Relaxed structures: Fm-3m VN(100) on C2/c Ta2O5(100)

10 cells of VN(100) on 3 of Ta2O5(100), with [011] along [001]; the film is strained by +0.1% and −4.9% in the plane and +1.6% along its normal. The learned potential PET-MAD placed the film on the substrate, for up to three pairs of terminations. DFT then relaxed up to 6 Å on each side of the interface, with the rest of the substrate held and the rest of the film rigid, and the same atoms of each slab alone.

The interface (60 N, 90 O, 36 Ta and 60 V atoms), relaxed in r2SCAN+rVV10:
246
Lattice="0 5.5109 0 -14.5134 0 0 0 0 43.2" pbc="T T F"
O -9.824 2.388 6.625
O -4.986 2.388 6.625
O -0.148 2.388 6.625
O -14.376 5.141 6.627
O -9.538 5.141 6.627
O -4.7 5.141 6.627
Ta -10.759 0.892 7.432
Ta -5.921 0.892 7.432
Ta -1.083 0.892 7.432
O -12.244 2.119 7.439
O -7.406 2.119 7.439
O -2.568 2.119 7.439
Ta -13.44 3.646 7.434
Ta -8.602 3.646 7.434
Ta -3.764 3.646 7.434
O -11.958 4.876 7.438
O -7.12 4.876 7.438
O -2.282 4.876 7.438
O -10.171 0.986 9.227
O -5.333 0.986 9.227
O -0.495 0.986 9.227
O -14.022 3.737 9.23
O -9.184 3.737 9.23
O -4.346 3.737 9.23
O -12.374 0.108 10.567
O -7.536 0.108 10.567
O -2.699 0.108 10.567
O -11.815 2.864 10.566
O -6.977 2.864 10.566
O -2.139 2.864 10.566
Ta -10.869 1.339 10.961
Ta -6.031 1.339 10.961
Ta -1.193 1.339 10.961
Ta -13.318 4.095 10.961
Ta -8.48 4.095 10.961
Ta -3.643 4.095 10.961
O -14.166 2.291 11.776
O -9.328 2.291 11.776
O -4.49 2.291 11.776
O -10.023 5.046 11.776
O -5.186 5.046 11.776
O -0.348 5.046 11.776
O -11.747 1.221 12.88
O -6.909 1.221 12.88
O -2.071 1.221 12.88
O -12.442 3.976 12.88
O -7.604 3.976 12.88
O -2.767 3.976 12.88
Ta -13.282 2.188 13.697
Ta -8.444 2.188 13.697
Ta -3.607 2.188 13.697
Ta -10.907 4.943 13.697
Ta -6.069 4.943 13.697
Ta -1.231 4.943 13.697
O -14.24 0.659 14.082
O -9.402 0.659 14.082
O -4.565 0.659 14.082
O -9.949 3.414 14.082
O -5.111 3.414 14.082
O -0.273 3.414 14.082
O -12.554 2.548 15.428
O -7.716 2.548 15.428
O -2.879 2.548 15.428
O -11.635 5.304 15.428
O -6.797 5.304 15.428
O -1.959 5.304 15.428
O -9.949 1.682 16.773
O -5.111 1.682 16.773
O -0.273 1.682 16.773
O -14.24 4.437 16.773
O -9.402 4.437 16.773
O -4.565 4.437 16.773
Ta -10.907 0.153 17.158
Ta -6.069 0.153 17.158
Ta -1.231 0.153 17.158
Ta -13.282 2.908 17.158
Ta -8.444 2.908 17.158
Ta -3.607 2.908 17.158
O -12.442 1.12 17.975
O -7.604 1.12 17.975
O -2.767 1.12 17.975
O -11.747 3.876 17.975
O -6.909 3.876 17.975
O -2.071 3.876 17.975
O -0.355 0.031 19.064
O -10.044 0.076 19.079
O -14.143 2.831 19.082
O -9.32 2.788 19.062
O -5.175 0.058 19.155
O -4.5 2.814 19.156
Ta -13.314 0.982 19.786
Ta -10.877 3.736 19.785
Ta -3.622 1.047 19.946
Ta -6.049 3.801 19.946
Ta -8.521 1.045 19.998
Ta -1.15 3.803 20.013
O -11.773 2.18 20.192
O -12.413 4.938 20.192
O -6.999 2.249 20.291
O -2.105 2.262 20.251
O -7.571 5.015 20.251
O -2.675 5.004 20.293
O -14.269 1.37 21.431
O -9.926 4.129 21.432
O -9.074 1.356 21.804
O -4.021 1.384 21.802
O -5.652 4.14 21.801
O -0.608 4.106 21.819
O -11.73 0.63 22.411
O -12.472 3.384 22.405
Ta -13.203 1.627 22.915
Ta -10.999 4.38 22.91
Ta -3.525 1.51 23.654
Ta -6.152 4.268 23.653
O -7.532 0.116 23.827
Ta -8.907 1.517 23.761
O -2.144 2.866 23.838
Ta -0.775 4.27 23.792
O -2.088 0.162 23.912
O -7.591 2.915 23.901
O -13.814 0.12 23.989
O -10.386 2.868 23.979
O -4.803 0.071 24.099
O -4.877 2.824 24.096
O -10.196 0.053 24.185
O -13.984 2.812 24.202
N -12.052 1.492 25.893
N -9.136 1.506 25.915
N -3.428 1.501 25.905
N -12.136 4.256 25.902
N -6.252 4.255 25.891
N -0.542 4.263 25.932
V -13.45 0.182 26.101
N -6.281 1.442 26.076
N -0.545 1.445 26.102
V -10.753 2.919 26.097
N -9.146 4.188 26.081
N -3.403 4.203 26.078
V -10.548 0.038 26.164
V -7.705 0.101 26.176
V -4.746 0.074 26.233
V -2.02 0.142 26.215
V -13.612 2.781 26.178
V -4.926 2.832 26.225
V -7.655 2.896 26.204
V -1.986 2.869 26.197
V -9.209 1.318 27.941
V -12.21 1.539 27.942
V -12.021 4.265 27.941
V -3.424 1.29 28.02
V -6.311 4.03 27.98
V -0.531 4.136 27.977
N -13.559 0.089 28.133
V -6.297 1.556 28.091
V -0.415 1.577 28.07
N -10.643 2.829 28.13
V -9.273 4.316 28.052
V -3.384 4.301 28.098
N -7.687 0.044 28.165
N -4.955 0.028 28.221
N -1.854 0.093 28.204
N -10.737 0.155 28.2
N -7.864 2.806 28.186
N -4.754 2.81 28.22
N -2.008 2.8 28.188
N -13.503 2.944 28.215
N -9.17 1.412 30.154
N -3.484 1.445 30.187
N -12.166 1.493 30.184
N -6.294 1.46 30.224
N -0.385 1.483 30.21
N -12.001 4.237 30.183
N -9.232 4.224 30.205
N -6.364 4.152 30.161
N -3.323 4.238 30.227
N -0.56 4.224 30.186
V -7.705 0.027 30.306
V -10.676 0.214 30.336
V -1.923 0.232 30.329
V -1.945 2.715 30.309
V -10.613 2.766 30.322
V -7.832 2.78 30.317
V -4.83 2.947 30.308
V -13.522 3.005 30.345
V -13.536 5.496 30.324
V -4.908 5.486 30.312
N -13.56 0.087 32.288
N -10.657 0.087 32.288
N -7.755 0.087 32.288
N -4.852 0.087 32.288
N -1.949 0.087 32.288
V -12.109 1.465 32.288
V -9.206 1.465 32.288
V -6.303 1.465 32.288
V -3.401 1.465 32.288
V -0.498 1.465 32.288
N -13.56 2.842 32.288
N -10.657 2.842 32.288
N -7.755 2.842 32.288
N -4.852 2.842 32.288
N -1.949 2.842 32.288
V -12.109 4.22 32.288
V -9.206 4.22 32.288
V -6.303 4.22 32.288
V -3.401 4.22 32.288
V -0.498 4.22 32.288
N -12.107 1.46 34.338
N -9.204 1.46 34.338
N -6.302 1.46 34.338
N -3.399 1.46 34.338
N -0.497 1.46 34.338
N -12.107 4.215 34.338
N -9.204 4.215 34.338
N -6.302 4.215 34.338
N -3.399 4.215 34.338
N -0.497 4.215 34.338
V -13.56 0.081 34.487
V -10.658 0.081 34.487
V -7.755 0.081 34.487
V -4.852 0.081 34.487
V -1.949 0.081 34.487
V -13.56 2.837 34.487
V -10.658 2.837 34.487
V -7.755 2.837 34.487
V -4.852 2.837 34.487
V -1.949 2.837 34.487
V -12.112 1.466 36.291
V -9.209 1.466 36.291
V -6.306 1.466 36.291
V -3.404 1.466 36.291
V -0.501 1.466 36.291
V -12.112 4.221 36.291
V -9.209 4.221 36.291
V -6.306 4.221 36.291
V -3.404 4.221 36.291
V -0.501 4.221 36.291
N -13.56 0.09 36.561
N -10.657 0.09 36.561
N -7.754 0.09 36.561
N -4.852 0.09 36.561
N -1.949 0.09 36.561
N -13.56 2.846 36.561
N -10.657 2.846 36.561
N -7.754 2.846 36.561
N -4.852 2.846 36.561
N -1.949 2.846 36.561

The strained slab of Fm-3m VN(100) alone (60 N and 60 V atoms), relaxed in r2SCAN+rVV10:
120
Lattice="0 5.5109 0 -14.5134 0 0 0 0 24" pbc="T T F"
N -9.032 1.443 6.638
N -9.032 4.211 6.628
N -11.926 1.458 6.676
N -6.138 1.458 6.682
N -3.231 1.451 6.675
N -0.321 1.452 6.673
N -11.933 4.199 6.666
N -6.132 4.199 6.671
N -3.227 4.216 6.684
N -0.326 4.216 6.681
V -10.473 0.068 6.938
V -7.589 0.067 6.944
V -10.457 2.834 6.942
V -7.602 2.834 6.942
V -13.356 0.073 6.968
V -4.704 0.072 6.969
V -1.773 0.086 6.96
V -13.397 2.833 6.96
V -4.662 2.831 6.966
V -1.772 2.824 6.974
V -9.037 4.055 8.735
V -11.942 1.322 8.768
V -6.13 1.323 8.774
V -3.158 1.532 8.788
V -0.402 1.53 8.784
V -9.035 1.559 8.769
V -3.259 4.188 8.787
V -0.302 4.189 8.786
V -11.985 4.319 8.787
V -6.086 4.321 8.792
N -13.489 0.113 8.923
N -10.398 0.051 8.867
N -7.673 0.051 8.871
N -4.582 0.114 8.925
N -1.779 0.074 8.9
N -13.348 2.815 8.894
N -10.596 2.823 8.871
N -7.474 2.825 8.872
N -4.724 2.816 8.899
N -1.779 2.9 8.952
N -11.854 1.419 10.908
N -6.228 1.423 10.913
N -9.038 1.457 10.911
N -3.159 1.477 10.936
N -0.401 1.478 10.936
N -9.044 4.14 10.879
N -11.968 4.227 10.924
N -6.106 4.228 10.926
N -3.329 4.22 10.938
N -0.232 4.219 10.935
V -10.403 0.001 11.082
V -13.385 0.215 11.086
V -4.69 0.22 11.087
V -13.344 2.724 11.075
V -4.726 2.721 11.074
V -10.525 2.848 11.079
V -7.559 2.862 11.079
V -1.779 2.997 11.102
V -7.67 5.507 11.081
V -1.778 5.473 11.081
N -13.4 0.082 13.032
N -10.498 0.082 13.032
N -7.595 0.082 13.032
N -4.692 0.082 13.032
N -1.79 0.082 13.032
V -11.949 1.46 13.032
V -9.046 1.46 13.032
V -6.144 1.46 13.032
V -3.241 1.46 13.032
V -0.338 1.46 13.032
N -13.4 2.837 13.032
N -10.498 2.837 13.032
N -7.595 2.837 13.032
N -4.692 2.837 13.032
N -1.79 2.837 13.032
V -11.949 4.215 13.032
V -9.046 4.215 13.032
V -6.144 4.215 13.032
V -3.241 4.215 13.032
V -0.338 4.215 13.032
N -11.947 1.455 15.081
N -9.045 1.455 15.081
N -6.142 1.455 15.081
N -3.24 1.455 15.081
N -0.337 1.455 15.081
N -11.947 4.21 15.081
N -9.045 4.21 15.081
N -6.142 4.21 15.081
N -3.24 4.21 15.081
N -0.337 4.21 15.081
V -13.4 0.076 15.231
V -10.498 0.076 15.231
V -7.595 0.076 15.231
V -4.692 0.076 15.231
V -1.79 0.076 15.231
V -13.4 2.832 15.231
V -10.498 2.832 15.231
V -7.595 2.832 15.231
V -4.692 2.832 15.231
V -1.79 2.832 15.231
V -11.952 1.461 17.034
V -9.049 1.461 17.034
V -6.146 1.461 17.034
V -3.244 1.461 17.034
V -0.341 1.461 17.034
V -11.952 4.216 17.034
V -9.049 4.216 17.034
V -6.146 4.216 17.034
V -3.244 4.216 17.034
V -0.341 4.216 17.034
N -13.4 0.085 17.305
N -10.497 0.085 17.305
N -7.595 0.085 17.305
N -4.692 0.085 17.305
N -1.789 0.085 17.305
N -13.4 2.84 17.305
N -10.497 2.84 17.305
N -7.595 2.84 17.305
N -4.692 2.84 17.305
N -1.789 2.84 17.305
